Relaxed point defects in Mg4V2O9 (P-3c1)

Each is one defect in a periodic cell, named by the atoms that it adds and removes. Nearby atoms may have rearranged, and its site needn't be the most stable one. Unless it was free, the lattice is the bulk crystal's, which may come from another functional.

O in place of one V atom (Mg32O73V15, charge -2, atomic moments summing to 0.9 μB), loosely relaxed in r2SCAN:
120
Lattice="10.0533 0 0 5.0266 8.7064 0 0 0 13.5818" pbc="T T T"
Mg 4.999 2.863 0.258
Mg 9.998 2.977 0.259
Mg 7.575 7.259 0.277
Mg 12.624 7.274 0.299
O 8.525 0.275 1.093
O 5.973 1.298 1.149
O 10.795 1.355 1.119
O 3.137 2.856 1.14
O 5.848 6.922 1.077
O 3.429 0.146 1.178
O 8.216 2.934 1.185
O 5.939 4.415 1.155
O 10.968 4.502 1.184
O 3.393 5.652 1.175
O 8.478 5.651 1.168
O 10.756 7.266 1.171
O 9.975 0.173 1.396
V 5.047 0.007 1.984
V 2.519 4.315 1.984
V 7.504 4.383 1.983
Mg 2.45 1.398 2.598
Mg 7.604 1.458 2.605
Mg 10.055 5.79 2.634
Mg 5.008 5.895 2.582
O 4.306 1.241 3.37
O 6.832 3.111 3.401
O 11.844 3.119 3.362
O 8.977 4.329 3.433
O 3.936 4.357 3.351
O 6.837 5.581 3.355
O 11.858 5.6 3.434
O 9.321 7.475 3.396
O 11.478 8.701 3.355
O 1.505 0.068 3.602
O 4.309 7.365 3.602
O 9.198 1.285 3.667
Mg 5.021 2.914 4.164
Mg 10.093 2.882 4.283
Mg 7.503 7.229 4.259
Mg 12.556 7.299 4.284
V 15.073 8.702 4.534
V 7.566 4.326 4.827
V 12.554 4.384 4.829
V 10.036 8.705 4.825
O 5.724 1.448 5.592
O 3.425 3.03 5.579
O 5.934 4.231 5.592
O 10.979 4.256 5.629
O 8.246 5.782 5.61
O 10.919 7.377 5.609
O 10.708 1.542 5.701
O 8.419 3.073 5.691
O 13.241 5.747 5.673
O 6.031 7.375 5.684
O 13.416 8.481 5.713
O 8.505 8.595 5.658
Mg 2.435 1.448 6.437
Mg 7.598 1.377 6.444
Mg 5.063 5.883 6.44
Mg 10.044 5.804 6.542
Mg 5.034 2.91 6.996
Mg 7.49 7.27 7.042
Mg 10.067 2.844 7.065
Mg 12.608 7.288 7.075
O 1.602 0.147 8.01
O 6.589 0.116 8.005
O 4.116 1.332 7.951
O 9.127 1.299 8.017
O 1.84 2.935 7.997
O 6.854 2.893 7.955
O 4.119 4.48 7.959
O 9.159 4.465 7.974
O 6.652 5.649 7.982
O 11.665 5.695 7.984
O 4.369 7.24 8.019
O 9.345 7.255 7.978
V 4.983 0.016 8.745
V 7.548 4.324 8.733
V 2.542 4.374 8.748
V 5.035 8.702 8.763
Mg 7.536 1.43 9.386
Mg 2.505 1.465 9.384
Mg 5.051 5.802 9.387
Mg 10.059 5.805 9.401
O 3.603 0.008 10.173
O 0.725 1.231 10.207
O 5.739 1.23 10.193
O 3.227 3.118 10.194
O 8.259 3.107 10.172
O 6.122 4.337 10.172
O 11.148 4.364 10.208
O 3.245 5.582 10.186
O 8.261 5.583 10.184
O 5.741 7.464 10.219
O 10.766 7.463 10.225
O 13.655 8.703 10.214
Mg 5.028 2.899 10.975
Mg 10.055 2.899 10.964
Mg 12.584 7.242 10.984
Mg 7.552 7.26 10.974
V 10.051 0.002 11.624
V 12.551 4.346 11.612
V 7.553 4.358 11.588
V 10.092 8.693 11.61
O 4.342 1.439 12.396
O 9.368 1.465 12.376
O 6.626 3.044 12.385
O 11.648 3.042 12.413
O 4.103 4.201 12.401
O 9.15 4.232 12.397
O 6.874 5.784 12.357
O 11.899 5.804 12.41
O 9.153 7.394 12.406
O 14.162 7.393 12.422
O 6.624 8.566 12.417
O 11.662 8.585 12.427
Mg 2.505 1.429 13.28
Mg 7.554 1.512 13.289
Mg 5.036 5.775 13.265
Mg 10.076 5.821 13.339

Mg in place of one O atom (Mg33O71V16, charge +2), loosely relaxed in r2SCAN:
120
Lattice="10.0533 0 0 5.0266 8.7064 0 0 0 13.5818" pbc="T T T"
Mg 5.01 2.936 0.228
Mg 12.543 7.264 0.231
Mg 10.089 2.897 0.268
O 3.198 2.949 1.143
O 8.231 2.913 1.147
O 3.321 0.039 1.231
O 8.373 0.172 1.187
O 5.898 1.347 1.17
O 5.955 4.509 1.183
O 10.968 4.508 1.178
O 3.453 5.716 1.169
O 8.409 5.748 1.163
O 5.886 7.297 1.236
O 10.707 7.275 1.19
O 0.933 1.296 1.258
V 5.077 0.026 1.985
V 9.952 0.004 1.955
V 7.526 4.281 1.961
V 12.576 4.414 1.951
Mg 7.609 7.169 2.253
Mg 2.57 1.592 2.499
Mg 7.519 1.458 2.622
Mg 5.026 5.782 2.627
Mg 10.075 5.786 2.619
O 4.261 1.207 3.42
O 9.353 1.241 3.388
O 11.858 3.141 3.39
O 6.794 3.164 3.355
O 3.932 4.349 3.38
O 8.928 4.353 3.391
O 11.869 5.605 3.369
O 6.852 5.767 3.425
O 9.163 7.422 3.422
O 4.371 7.503 3.363
O 11.435 8.683 3.371
Mg 4.997 2.907 4.19
Mg 10.077 2.918 4.176
Mg 12.568 7.249 4.181
Mg 7.628 7.122 4.679
V 2.516 4.347 4.831
V 5.003 0.026 4.856
V 9.983 0.039 4.862
V 7.572 4.302 4.856
O 5.702 1.45 5.605
O 10.78 1.459 5.561
O 3.434 3.049 5.621
O 8.446 2.984 5.596
O 5.956 4.221 5.581
O 10.973 4.22 5.606
O 13.252 5.81 5.592
O 5.931 7.445 5.614
O 10.928 7.385 5.583
O 13.398 8.582 5.571
O 8.458 8.573 5.715
O 8.256 5.672 5.752
Mg 5.031 5.815 6.516
Mg 7.519 1.439 6.569
Mg 2.515 1.473 6.556
Mg 10.092 5.791 6.579
Mg 5.024 2.922 7.087
Mg 10.065 2.891 7.085
Mg 12.556 7.253 7.065
Mg 7.551 7.292 7.326
O 4.339 7.275 7.934
O 6.625 0.141 7.959
O 1.582 0.185 7.984
O 4.13 1.327 7.965
O 9.126 1.314 7.953
O 1.839 2.92 7.967
O 6.862 2.903 7.954
O 4.108 4.504 7.954
O 9.144 4.456 7.985
O 6.613 5.665 7.963
O 11.66 5.672 7.967
O 9.407 7.246 7.991
V 7.541 4.351 8.75
V 5.035 0.017 8.758
V 2.526 4.363 8.761
V 15.059 8.703 8.751
Mg 2.495 1.475 9.415
Mg 7.54 1.46 9.398
Mg 5.02 5.795 9.395
Mg 10.074 5.812 9.42
O 3.609 0.018 10.148
O 8.255 5.579 10.148
O 5.721 7.483 10.135
O 8.628 0.014 10.193
O 5.743 1.24 10.195
O 10.734 1.256 10.183
O 3.222 3.132 10.186
O 8.244 3.119 10.204
O 6.121 4.338 10.158
O 11.151 4.365 10.201
O 13.279 5.592 10.182
O 10.788 7.497 10.179
Mg 7.533 7.262 10.828
Mg 5.016 2.915 10.963
Mg 10.054 2.927 10.976
Mg 12.578 7.255 10.969
V 5.054 0.016 11.591
V 10.032 0.049 11.591
V 7.538 4.335 11.588
V 12.555 4.362 11.613
O 6.815 5.813 12.318
O 9.165 7.367 12.325
O 6.639 8.623 12.316
O 4.344 1.435 12.408
O 9.375 1.466 12.433
O 6.61 3.055 12.41
O 11.647 3.051 12.419
O 4.103 4.228 12.397
O 9.113 4.229 12.412
O 11.89 5.814 12.414
O 14.188 7.425 12.418
O 11.652 8.58 12.413
Mg 2.517 1.457 13.284
Mg 7.524 1.47 13.279
Mg 5.023 5.812 13.277
Mg 10.045 5.804 13.3
Mg 7.54 7.277 13.453

Mg in place of one O atom (Mg33O71V16, charge +4), loosely relaxed in r2SCAN:
120
Lattice="10.0533 0 0 5.0266 8.7064 0 0 0 13.5818" pbc="T T T"
Mg 10.089 2.934 0.222
Mg 5.013 2.953 0.198
Mg 12.527 7.225 0.174
O 8.382 0.132 1.117
O 3.203 2.973 1.112
O 5.902 1.335 1.155
O 8.232 2.884 1.151
O 5.973 4.518 1.184
O 10.98 4.523 1.168
O 3.475 5.745 1.18
O 8.41 5.727 1.169
O 10.702 7.287 1.191
O 3.33 0.039 1.277
O 0.904 1.31 1.291
O 5.882 7.359 1.285
V 9.897 0.047 1.87
V 7.543 4.269 1.94
V 12.582 4.438 1.937
V 5.111 0.038 1.975
Mg 7.648 7.142 2.266
Mg 2.651 1.648 2.458
Mg 7.523 1.479 2.633
Mg 5.045 5.779 2.634
Mg 10.08 5.772 2.628
O 6.792 3.171 3.342
O 4.296 1.202 3.417
O 9.456 1.184 3.366
O 1.819 3.138 3.375
O 8.926 4.33 3.378
O 3.938 4.352 3.377
O 11.877 5.606 3.355
O 6.857 5.779 3.437
O 4.517 7.586 3.398
O 11.453 8.674 3.352
O 9.172 7.409 3.453
Mg 5.004 2.912 4.199
Mg 10.103 2.925 4.176
Mg 12.53 7.217 4.205
Mg 7.647 7.069 4.724
V 2.527 4.335 4.83
V 4.98 0.017 4.88
V 9.889 0.007 4.94
V 7.572 4.273 4.864
O 10.759 1.408 5.529
O 5.697 1.432 5.606
O 8.447 2.937 5.572
O 3.434 3.043 5.619
O 5.964 4.204 5.584
O 10.981 4.201 5.596
O 13.254 5.821 5.574
O 10.926 7.395 5.583
O 5.893 7.451 5.592
O 8.446 8.571 5.716
O 13.378 8.591 5.65
O 8.271 5.618 5.762
Mg 5.022 5.791 6.541
Mg 2.504 1.473 6.574
Mg 7.481 1.471 6.629
Mg 10.099 5.773 6.593
Mg 5.004 2.92 7.115
Mg 10.048 2.897 7.114
Mg 12.539 7.236 7.147
Mg 7.561 7.294 7.434
O 4.097 4.507 7.95
O 4.34 7.275 7.936
O 6.624 0.145 7.976
O 1.565 0.194 7.972
O 4.118 1.316 7.959
O 9.116 1.317 7.954
O 1.831 2.91 7.953
O 6.842 2.906 7.965
O 9.13 4.453 7.992
O 6.601 5.663 7.957
O 11.646 5.654 7.968
O 9.428 7.242 7.985
V 5.028 0.021 8.767
V 10.02 0.002 8.76
V 2.52 4.344 8.76
V 7.53 4.351 8.758
Mg 2.488 1.47 9.414
Mg 7.532 1.464 9.415
Mg 5.013 5.801 9.401
Mg 10.072 5.811 9.424
O 3.603 0.013 10.142
O 8.247 5.588 10.147
O 5.723 7.49 10.137
O 8.626 0.019 10.196
O 5.736 1.24 10.199
O 10.73 1.255 10.183
O 3.215 3.129 10.174
O 8.233 3.124 10.212
O 6.117 4.351 10.164
O 11.148 4.36 10.194
O 13.271 5.591 10.177
O 10.78 7.497 10.186
Mg 7.532 7.265 10.845
Mg 5.011 2.92 10.951
Mg 10.047 2.929 10.964
Mg 12.576 7.256 10.952
V 5.061 0.012 11.583
V 10.034 0.052 11.582
V 7.532 4.351 11.581
V 12.546 4.373 11.591
O 6.818 5.829 12.333
O 9.159 7.379 12.336
O 6.636 8.64 12.332
O 4.364 1.439 12.409
O 9.383 1.469 12.437
O 6.6 3.076 12.41
O 11.633 3.062 12.406
O 4.092 4.224 12.383
O 9.105 4.232 12.413
O 11.88 5.817 12.404
O 14.192 7.427 12.414
O 11.656 8.572 12.41
Mg 2.538 1.496 13.201
Mg 7.519 1.485 13.193
Mg 5.009 5.799 13.226
Mg 10.037 5.806 13.263
Mg 7.538 7.303 13.453

Mg in place of one O atom (Mg33O71V16, charge +3, atomic moments summing to 0.9 μB), loosely relaxed in r2SCAN:
120
Lattice="10.0533 0 0 5.0266 8.7064 0 0 0 13.5818" pbc="T T T"
Mg 5.01 2.946 0.196
Mg 12.524 7.232 0.182
Mg 10.124 2.891 0.271
O 8.318 0.14 1.116
O 3.227 2.989 1.132
O 0.991 1.315 1.245
O 5.897 1.346 1.159
O 8.245 2.882 1.156
O 5.985 4.486 1.189
O 10.993 4.524 1.177
O 8.428 5.707 1.173
O 3.475 5.753 1.18
O 5.932 7.28 1.229
O 10.71 7.283 1.19
O 3.358 0.026 1.265
V 9.858 0.027 1.862
V 7.552 4.262 1.948
V 12.598 4.444 1.948
V 5.101 0.034 1.969
Mg 7.639 7.133 2.247
Mg 2.618 1.638 2.446
Mg 7.532 1.464 2.63
Mg 5.065 5.814 2.611
Mg 10.08 5.773 2.63
O 4.281 1.209 3.416
O 9.458 1.203 3.376
O 1.842 3.151 3.39
O 6.805 3.159 3.358
O 8.94 4.326 3.393
O 3.954 4.387 3.385
O 11.874 5.614 3.367
O 6.87 5.765 3.434
O 9.165 7.409 3.443
O 4.496 7.575 3.41
O 11.441 8.677 3.365
Mg 5 2.921 4.186
Mg 10.116 2.914 4.175
Mg 12.549 7.227 4.196
Mg 7.644 7.076 4.707
V 2.528 4.347 4.833
V 4.984 0.027 4.87
V 9.878 0.021 4.919
V 7.581 4.273 4.866
O 10.762 1.429 5.542
O 5.695 1.44 5.611
O 8.447 2.949 5.596
O 3.439 3.053 5.622
O 5.967 4.209 5.586
O 10.983 4.211 5.603
O 13.249 5.83 5.588
O 10.923 7.4 5.584
O 5.913 7.461 5.597
O 8.45 8.577 5.708
O 13.372 8.595 5.654
O 8.27 5.633 5.762
Mg 5.027 5.81 6.525
Mg 2.498 1.476 6.561
Mg 7.481 1.469 6.632
Mg 10.095 5.778 6.591
Mg 5.004 2.929 7.106
Mg 10.053 2.887 7.101
Mg 12.541 7.238 7.133
Mg 7.544 7.297 7.379
O 4.339 7.276 7.934
O 6.616 0.14 7.977
O 1.568 0.196 7.977
O 4.115 1.322 7.958
O 9.112 1.316 7.956
O 1.831 2.915 7.956
O 6.838 2.907 7.969
O 9.132 4.449 7.988
O 4.094 4.511 7.952
O 6.604 5.664 7.961
O 11.643 5.662 7.972
O 9.408 7.246 7.986
V 5.018 0.023 8.767
V 10.023 0.003 8.759
V 2.517 4.349 8.766
V 7.534 4.352 8.76
Mg 2.483 1.474 9.415
Mg 7.527 1.462 9.417
Mg 5.012 5.797 9.396
Mg 10.07 5.81 9.42
O 3.596 0.014 10.142
O 8.25 5.58 10.147
O 5.717 7.485 10.129
O 8.618 0.014 10.191
O 5.725 1.242 10.194
O 10.722 1.26 10.174
O 3.217 3.132 10.174
O 8.239 3.121 10.205
O 6.115 4.345 10.164
O 11.148 4.363 10.196
O 13.27 5.595 10.179
O 10.769 7.494 10.187
Mg 7.525 7.258 10.835
Mg 5.008 2.918 10.957
Mg 10.051 2.929 10.976
Mg 12.567 7.258 10.954
V 5.039 0.01 11.589
V 10.028 0.047 11.581
V 7.533 4.336 11.586
V 12.556 4.376 11.604
O 6.82 5.811 12.321
O 9.149 7.374 12.339
O 6.634 8.63 12.294
O 4.334 1.437 12.408
O 9.383 1.465 12.431
O 6.602 3.055 12.407
O 11.649 3.063 12.406
O 4.103 4.247 12.389
O 9.105 4.218 12.415
O 11.873 5.818 12.405
O 14.181 7.427 12.409
O 11.638 8.577 12.402
Mg 7.525 1.469 13.221
Mg 2.494 1.468 13.256
Mg 5.033 5.834 13.276
Mg 10.029 5.795 13.279
Mg 7.505 7.301 13.449

V in place of one O atom (Mg32O71V17, charge +1, atomic moments summing to 1.7 μB), loosely relaxed in r2SCAN:
120
Lattice="10.0533 0 0 5.0266 8.7064 0 0 0 13.5818" pbc="T T T"
Mg 5.009 2.953 0.231
Mg 12.512 7.227 0.24
Mg 10.032 2.903 0.302
O 8.339 0.11 1.147
O 5.894 1.369 1.131
O 3.207 2.931 1.149
O 8.44 5.835 1.135
O 3.27 0.011 1.18
O 0.93 1.326 1.24
O 8.231 2.824 1.173
O 5.924 4.53 1.169
O 10.98 4.491 1.176
O 3.451 5.699 1.178
O 10.754 7.221 1.162
O 5.929 7.317 1.274
V 5.086 0.069 1.959
V 9.849 0.09 1.979
V 7.485 4.301 2.001
V 12.566 4.384 1.956
V 7.524 7.17 2.235
Mg 2.567 1.554 2.488
Mg 7.508 1.486 2.604
Mg 4.97 5.803 2.617
Mg 10.099 5.809 2.565
O 9.096 7.391 3.341
O 4.273 1.196 3.424
O 9.387 1.233 3.385
O 1.821 3.126 3.378
O 6.798 3.129 3.424
O 3.941 4.349 3.395
O 8.928 4.381 3.403
O 11.876 5.597 3.389
O 6.817 5.788 3.402
O 4.398 7.52 3.406
O 11.416 8.676 3.391
Mg 4.991 2.908 4.203
Mg 10.095 2.922 4.17
Mg 12.582 7.269 4.19
Mg 7.628 7.137 4.68
V 2.527 4.361 4.832
V 5.045 0.068 4.854
V 7.59 4.251 4.863
V 15.042 8.702 4.954
O 10.776 1.489 5.579
O 8.467 2.972 5.629
O 3.44 3.052 5.62
O 5.971 4.214 5.605
O 10.98 4.221 5.602
O 13.263 5.802 5.608
O 10.921 7.371 5.569
O 13.354 8.572 5.604
O 5.708 1.462 5.653
O 8.255 5.667 5.732
O 5.958 7.382 5.687
O 8.465 8.584 5.691
Mg 2.522 1.469 6.535
Mg 5.037 5.793 6.538
Mg 7.54 1.417 6.589
Mg 10.091 5.794 6.555
Mg 12.557 7.273 7.048
Mg 5.038 2.918 7.097
Mg 10.083 2.884 7.082
Mg 7.541 7.278 7.281
O 6.622 0.14 7.974
O 1.589 0.177 7.98
O 4.13 1.329 7.961
O 9.137 1.315 7.968
O 1.849 2.922 7.966
O 6.873 2.899 7.967
O 4.115 4.498 7.962
O 9.153 4.455 7.977
O 6.621 5.658 7.977
O 11.666 5.675 7.958
O 9.396 7.242 7.974
O 4.337 7.276 7.951
V 5.023 0.004 8.753
V 7.556 4.348 8.758
V 2.524 4.37 8.76
V 5.023 8.702 8.759
Mg 2.498 1.482 9.403
Mg 7.542 1.455 9.407
Mg 5.023 5.794 9.398
Mg 10.078 5.815 9.407
O 3.61 0.027 10.127
O 8.264 5.579 10.144
O 5.722 7.478 10.136
O 8.627 0.009 10.205
O 5.739 1.255 10.193
O 10.74 1.257 10.177
O 3.221 3.132 10.187
O 8.251 3.119 10.207
O 6.122 4.344 10.164
O 11.148 4.36 10.188
O 13.278 5.593 10.177
O 10.792 7.499 10.157
Mg 7.542 7.268 10.807
Mg 5.015 2.924 10.965
Mg 10.057 2.923 10.983
Mg 12.57 7.253 10.969
V 5.065 0.047 11.582
V 10.017 0.039 11.595
V 7.54 4.342 11.595
V 12.55 4.355 11.61
O 6.818 5.823 12.312
O 9.182 7.376 12.268
O 6.633 8.62 12.296
O 4.321 1.439 12.406
O 9.368 1.459 12.42
O 6.607 3.067 12.404
O 11.636 3.056 12.416
O 4.099 4.227 12.392
O 9.11 4.249 12.421
O 11.888 5.811 12.392
O 14.193 7.411 12.429
O 11.657 8.598 12.394
Mg 2.472 1.452 13.307
Mg 7.526 1.495 13.309
Mg 5.03 5.796 13.279
Mg 10.054 5.855 13.315
Mg 7.589 7.296 13.405

V in place of one O atom (Mg32O71V17, charge +3, atomic moments summing to 1.7 μB), loosely relaxed in r2SCAN:
120
Lattice="10.0533 0 0 5.0266 8.7064 0 0 0 13.5818" pbc="T T T"
V 5.14 8.631 0.081
Mg 12.519 7.202 0.246
Mg 7.676 7.221 0.274
Mg 4.981 2.908 0.358
Mg 10.037 3.105 0.392
O 8.477 0.161 1.021
O 10.855 1.392 0.995
O 8.487 5.624 1.144
O 5.74 7.207 1.091
O 10.714 7.292 1.148
O 3.396 0.168 1.202
O 3.146 2.923 1.188
O 8.194 2.881 1.196
O 5.946 4.478 1.193
O 11.001 4.595 1.168
O 3.455 5.681 1.179
O 5.885 1.343 1.253
V 7.549 4.372 1.984
V 12.572 4.408 1.99
V 10.014 8.659 1.996
V 10.015 0.012 2.312
Mg 2.576 1.519 2.616
Mg 7.445 1.509 2.641
Mg 5.029 5.758 2.598
Mg 10.05 5.81 2.594
O 6.448 0.008 3.412
O 1.441 0.06 3.389
O 9.268 1.262 3.434
O 11.823 3.129 3.399
O 6.8 3.172 3.43
O 3.914 4.355 3.402
O 8.945 4.372 3.373
O 6.826 5.635 3.377
O 11.845 5.593 3.385
O 14.345 7.446 3.421
O 9.338 7.488 3.362
O 4.319 1.25 3.456
Mg 5.01 2.934 4.221
Mg 10.031 2.962 4.19
Mg 12.506 7.243 4.206
Mg 7.568 7.271 4.191
V 5.023 0.072 4.843
V 7.507 4.371 4.832
V 12.556 4.355 4.834
V 10.026 0.028 4.959
O 10.738 1.458 5.636
O 3.416 3.069 5.635
O 8.45 3.075 5.606
O 5.934 4.24 5.636
O 10.956 4.235 5.608
O 8.194 5.833 5.601
O 13.222 5.825 5.606
O 5.905 7.41 5.629
O 10.956 7.427 5.609
O 8.448 8.582 5.614
O 5.69 1.485 5.66
O 13.472 8.617 5.653
Mg 2.551 1.474 6.533
Mg 7.504 1.527 6.531
Mg 4.986 5.787 6.514
Mg 10.034 5.838 6.459
Mg 10.065 2.97 7.035
Mg 5.023 2.921 7.116
Mg 7.544 7.251 7.062
Mg 12.511 7.277 7.06
O 1.585 0.164 7.942
O 9.107 1.388 7.888
O 9.135 4.507 7.935
O 11.648 5.68 7.933
O 4.321 7.294 7.947
O 6.602 0.159 7.977
O 4.101 1.324 7.99
O 1.824 2.918 7.977
O 6.859 2.925 7.997
O 4.097 4.504 7.97
O 6.625 5.662 7.97
O 9.361 7.269 7.951
V 10.011 0.079 8.587
V 12.532 4.383 8.743
V 7.577 4.382 8.754
V 10.035 8.697 8.755
Mg 10.065 5.83 9.338
Mg 2.524 1.469 9.404
Mg 7.492 1.463 9.38
Mg 5.028 5.702 9.352
O 11.174 4.423 10.14
O 13.627 8.642 10.129
O 3.585 0.013 10.206
O 5.726 1.233 10.216
O 10.704 1.242 10.173
O 3.215 3.129 10.208
O 8.267 3.051 10.217
O 6.142 4.325 10.229
O 8.31 5.508 10.169
O 3.261 5.595 10.201
O 5.924 7.284 10.169
O 10.738 7.481 10.168
Mg 10.1 3.02 10.89
Mg 5.011 2.895 10.995
Mg 7.719 7.163 11.007
Mg 12.499 7.215 10.983
V 5.098 8.448 11.123
V 5.043 0.049 11.605
V 2.549 4.34 11.602
V 7.512 4.271 11.611
O 4.366 1.452 12.44
O 11.607 3.048 12.358
O 9.148 4.097 12.41
O 4.102 4.184 12.436
O 6.928 5.769 12.4
O 11.899 5.799 12.387
O 9.172 7.393 12.407
O 11.669 8.578 12.39
O 6.605 3.019 12.453
O 14.211 7.408 12.478
O 6.608 8.617 12.497
Mg 10.063 5.784 13.228
Mg 2.549 1.539 13.295
Mg 5.082 5.696 13.302
Mg 7.317 1.445 13.45

V in place of one O atom (Mg32O71V17, charge +5), loosely relaxed in r2SCAN:
120
Lattice="10.0533 0 0 5.0266 8.7064 0 0 0 13.5818" pbc="T T T"
V 5.101 8.541 0.116
Mg 12.481 7.183 0.229
Mg 7.751 7.22 0.263
Mg 4.955 2.914 0.405
Mg 10.014 3.12 0.431
O 8.503 0.153 0.956
O 10.783 1.345 0.981
O 5.821 7.227 1.021
O 11.006 4.614 1.146
O 8.496 5.606 1.125
O 10.695 7.302 1.136
O 3.378 0.186 1.203
O 3.117 2.935 1.199
O 8.175 2.863 1.215
O 5.945 4.488 1.198
O 3.479 5.697 1.162
O 5.868 1.351 1.279
V 7.559 4.386 1.988
V 12.558 4.45 1.986
V 9.996 8.65 2.004
V 10.007 0.068 2.394
Mg 2.606 1.557 2.631
Mg 5.028 5.729 2.598
Mg 10.044 5.819 2.576
Mg 7.393 1.54 2.67
O 14.312 7.47 3.339
O 6.444 0.008 3.418
O 1.43 0.089 3.377
O 11.81 3.139 3.404
O 6.785 3.198 3.449
O 3.905 4.353 3.408
O 8.936 4.386 3.36
O 11.842 5.601 3.357
O 6.819 5.652 3.37
O 9.331 7.494 3.351
O 4.322 1.256 3.476
O 9.256 1.286 3.462
Mg 5.004 2.941 4.243
Mg 10.03 3.015 4.202
Mg 12.48 7.236 4.206
Mg 7.575 7.268 4.193
V 2.514 4.346 4.832
V 7.492 4.368 4.84
V 5.018 0.087 4.851
V 10.022 0.061 5.011
O 3.414 3.078 5.649
O 8.455 3.078 5.605
O 10.96 4.247 5.602
O 8.182 5.837 5.594
O 13.221 5.839 5.585
O 5.878 7.412 5.609
O 10.952 7.434 5.607
O 8.434 8.579 5.612
O 5.679 1.487 5.68
O 10.75 1.463 5.67
O 5.935 4.232 5.654
O 13.47 8.638 5.662
Mg 10.026 5.842 6.429
Mg 2.581 1.475 6.548
Mg 7.485 1.549 6.539
Mg 4.971 5.769 6.501
Mg 10.09 3.007 7.027
Mg 7.555 7.231 7.049
Mg 12.484 7.267 7.049
Mg 5.027 2.913 7.148
O 9.139 1.387 7.889
O 9.13 4.503 7.923
O 11.651 5.662 7.92
O 4.321 7.312 7.944
O 9.367 7.259 7.934
O 1.565 0.127 7.958
O 6.625 0.155 8
O 4.105 1.307 8.001
O 1.827 2.892 7.991
O 6.872 2.908 8.009
O 4.097 4.504 7.96
O 6.622 5.661 7.975
V 9.994 0.085 8.554
V 7.58 4.38 8.745
V 12.535 4.376 8.737
V 10.04 8.663 8.752
Mg 5.026 5.655 9.344
Mg 10.085 5.813 9.312
Mg 2.561 1.47 9.407
Mg 7.464 1.457 9.408
O 11.185 4.417 10.134
O 10.739 7.478 10.144
O 5.713 1.233 10.242
O 10.73 1.184 10.211
O 8.272 3.013 10.244
O 3.221 3.131 10.211
O 6.157 4.312 10.227
O 8.344 5.459 10.154
O 3.268 5.597 10.192
O 5.936 7.253 10.186
O 13.725 8.642 10.159
O 8.613 8.704 10.205
Mg 10.105 3.034 10.885
Mg 5.007 2.906 11.012
Mg 7.805 7.103 10.968
Mg 12.492 7.209 10.957
V 5.2 8.406 11.146
V 5.045 0.079 11.607
V 7.516 4.247 11.612
V 2.543 4.33 11.599
O 1.518 0.023 12.447
O 11.589 3.043 12.356
O 9.14 4.072 12.422
O 4.089 4.171 12.439
O 6.942 5.789 12.369
O 11.907 5.803 12.371
O 9.18 7.394 12.397
O 14.219 7.439 12.433
O 11.687 8.584 12.374
O 4.361 1.445 12.465
O 6.581 3.038 12.471
Mg 10.066 5.765 13.183
Mg 2.54 1.573 13.327
Mg 5.119 5.633 13.283
Mg 7.246 1.462 13.471

V in place of one O atom (Mg32O71V17, charge +7), loosely relaxed in r2SCAN:
120
Lattice="10.0533 0 0 5.0266 8.7064 0 0 0 13.5818" pbc="T T T"
Mg 4.995 2.92 0.143
Mg 10.106 2.961 0.166
Mg 12.56 7.208 0.177
O 8.407 0.124 1.102
O 5.927 1.31 1.111
O 8.221 2.812 1.1
O 3.199 2.905 1.06
O 10.989 4.524 1.138
O 3.51 5.709 1.126
O 6.009 4.515 1.206
O 10.673 7.262 1.21
O 0.903 1.304 1.268
O 8.345 5.806 1.296
O 6.041 7.381 1.477
O 8.296 8.558 1.486
V 9.899 0.096 1.904
V 2.569 4.377 1.892
V 5.168 0.052 1.959
V 7.486 4.049 1.976
Mg 2.629 1.608 2.445
V 7.727 6.962 2.426
Mg 7.544 1.371 2.641
Mg 10.182 5.662 2.602
Mg 4.959 5.84 2.595
O 4.346 1.148 3.349
O 9.441 1.227 3.328
O 1.831 3.139 3.318
O 6.767 3.095 3.312
O 3.965 4.332 3.307
O 8.854 4.311 3.315
O 11.935 5.597 3.335
O 11.425 8.613 3.332
O 4.414 7.62 3.377
O 6.78 5.99 3.516
O 9.049 7.231 3.503
Mg 4.959 2.918 4.196
Mg 10.146 2.915 4.159
Mg 12.544 7.194 4.224
V 2.527 4.356 4.816
V 9.832 0.029 4.934
V 5.06 0.108 4.904
V 7.628 4.187 4.906
Mg 7.578 7.131 5.222
O 10.746 1.414 5.5
O 5.998 4.226 5.535
O 3.481 0.052 5.573
O 5.768 1.497 5.601
O 8.462 2.861 5.575
O 3.447 3.055 5.578
O 10.984 4.203 5.556
O 13.252 5.811 5.575
O 10.91 7.412 5.558
O 5.731 7.455 5.579
O 13.32 8.617 5.638
O 8.401 5.495 5.651
Mg 2.494 1.47 6.553
Mg 5.021 5.811 6.569
Mg 10.119 5.793 6.602
Mg 7.494 1.456 6.691
Mg 10.067 2.883 7.092
Mg 5.007 2.959 7.109
Mg 12.536 7.244 7.154
O 1.556 0.189 7.914
O 4.126 1.352 7.918
O 1.839 2.911 7.909
O 4.098 4.526 7.945
O 6.622 5.641 7.906
O 4.316 7.281 7.94
O 9.416 7.277 7.926
O 6.625 0.136 7.995
O 9.122 1.334 7.965
O 6.831 2.914 7.979
O 9.149 4.443 7.958
O 11.646 5.666 7.957
Mg 7.536 7.269 8.613
V 10.035 0.001 8.708
V 4.998 0.058 8.709
V 2.508 4.331 8.717
V 7.569 4.354 8.719
Mg 2.473 1.486 9.385
Mg 7.534 1.471 9.435
Mg 5.008 5.797 9.391
Mg 10.084 5.833 9.398
O 8.198 5.735 10.024
O 5.867 7.477 10.014
O 8.538 8.621 10.008
O 3.199 3.134 10.133
O 11.157 4.391 10.147
O 8.657 0.005 10.198
O 5.696 1.221 10.179
O 10.727 1.27 10.184
O 8.232 3.185 10.199
O 6.115 4.376 10.216
O 3.231 5.598 10.184
O 10.764 7.494 10.231
Mg 4.978 2.898 10.916
Mg 10.044 2.989 10.931
Mg 12.605 7.26 10.945
Mg 7.532 7.284 11.074
V 12.558 4.424 11.528
V 10.019 0.129 11.55
V 7.453 4.347 11.574
V 10.146 8.669 11.558
O 11.575 3.14 12.344
O 6.631 8.684 12.338
O 4.371 1.419 12.359
O 9.375 1.502 12.423
O 6.6 3.071 12.424
O 4.076 4.166 12.356
O 9.069 4.287 12.387
O 6.831 5.851 12.403
O 11.922 5.854 12.385
O 9.125 7.428 12.404
O 14.243 7.448 12.392
O 11.667 8.556 12.424
Mg 2.528 1.617 12.971
Mg 4.965 5.755 13.105
Mg 10.083 5.825 13.143
Mg 7.528 1.462 13.163
Mg 7.467 7.402 13.528
